Relaxed point defects in Ag2TiTeO6 (R3)

Each is one defect in a periodic cell, named by the atoms that it adds and removes. Nearby atoms may have rearranged, and its site needn't be the most stable one. Unless it was free, the lattice is the bulk crystal's, which may come from another functional.

One O vacancy (Ag16O47Te8Ti8), relaxed in HSE06:
79
Lattice="5.2365 9.07 0 5.2365 -9.07 0 0 24.1865 -11.234" pbc="T T T"
O 7.297 21.92 -10.403
O 4.535 22.829 -10.219
O 9.934 22.767 -10.176
O 7.742 24.614 -10.199
O 2.041 21.71 -10.11
O 2.428 24.574 -10.052
O 4.614 26.354 -10.106
O 5.106 29.043 -10.108
O 4.666 17.392 -9.998
O 2.047 18.296 -10.026
O 7.194 18.244 -9.85
Te 5.59 21.471 -9.328
Te 5.654 12.436 -9.114
Te 3.032 16.975 -9.062
Ti 8.258 22.989 -9.144
Te 8.315 16.941 -9.02
Ti 0.413 18.49 -8.867
Ti 3.058 23.001 -8.907
Ti 5.733 18.251 -8.467
O 6.617 22.572 -8.15
O 4.049 12.639 -8.066
O 6.605 13.675 -7.991
O 3.572 15.444 -8.017
O 8.982 15.475 -7.962
O 1.433 17.131 -7.971
O 4.088 21.763 -7.988
O 6.196 10.993 -7.908
O 9.258 18.187 -7.892
O 3.941 18.093 -7.77
O 6.089 19.813 -7.75
O 6.809 16.967 -7.718
Ag 8.23 10.943 -6.672
Ag 2.954 10.96 -6.742
Ag 0.493 15.208 -6.702
Ag 5.418 15.119 -6.569
Ag 0.185 12.219 -5.787
Ag 2.818 7.579 -5.655
Ag 5.414 12.122 -5.704
Ag 2.805 16.744 -5.722
O 4.35 4.818 -4.467
O 6.981 5.815 -4.503
O 4.827 7.578 -4.492
O 1.731 9.371 -4.492
O 6.976 9.376 -4.478
O 4.367 10.345 -4.496
O 9.586 10.368 -4.485
O 2.217 12.125 -4.533
O 7.432 12.124 -4.478
O 4.374 13.919 -4.488
O 4.811 16.653 -4.487
O 6.976 14.884 -4.43
Te 5.375 0.039 -3.481
Te 8.013 4.559 -3.492
Te 5.389 9.095 -3.467
Te 2.765 4.551 -3.431
Ti 5.383 6.071 -3.309
Ti 2.766 10.603 -3.343
Ti 7.999 10.604 -3.296
Ti 5.393 15.156 -3.262
O 8.592 3.097 -2.363
O 6.457 4.773 -2.353
O 3.822 9.327 -2.356
O 5.949 -1.421 -2.339
O 3.821 0.253 -2.339
O 6.346 1.274 -2.337
O 3.334 3.088 -2.307
O 1.196 4.764 -2.291
O 3.753 5.77 -2.297
O 8.97 5.765 -2.294
O 5.976 7.631 -2.344
O 6.339 10.33 -2.306
Ag 8.046 -1.366 -1.14
Ag 2.756 -1.365 -1.012
Ag 5.366 3.13 -1.045
Ag 5.332 -5.921 -0.948
Ag 2.816 -4.287 -0.205
Ag 5.671 0.334 -0.109
Ag 0.436 0.37 -0.065
Ag 3.009 4.745 -0.007
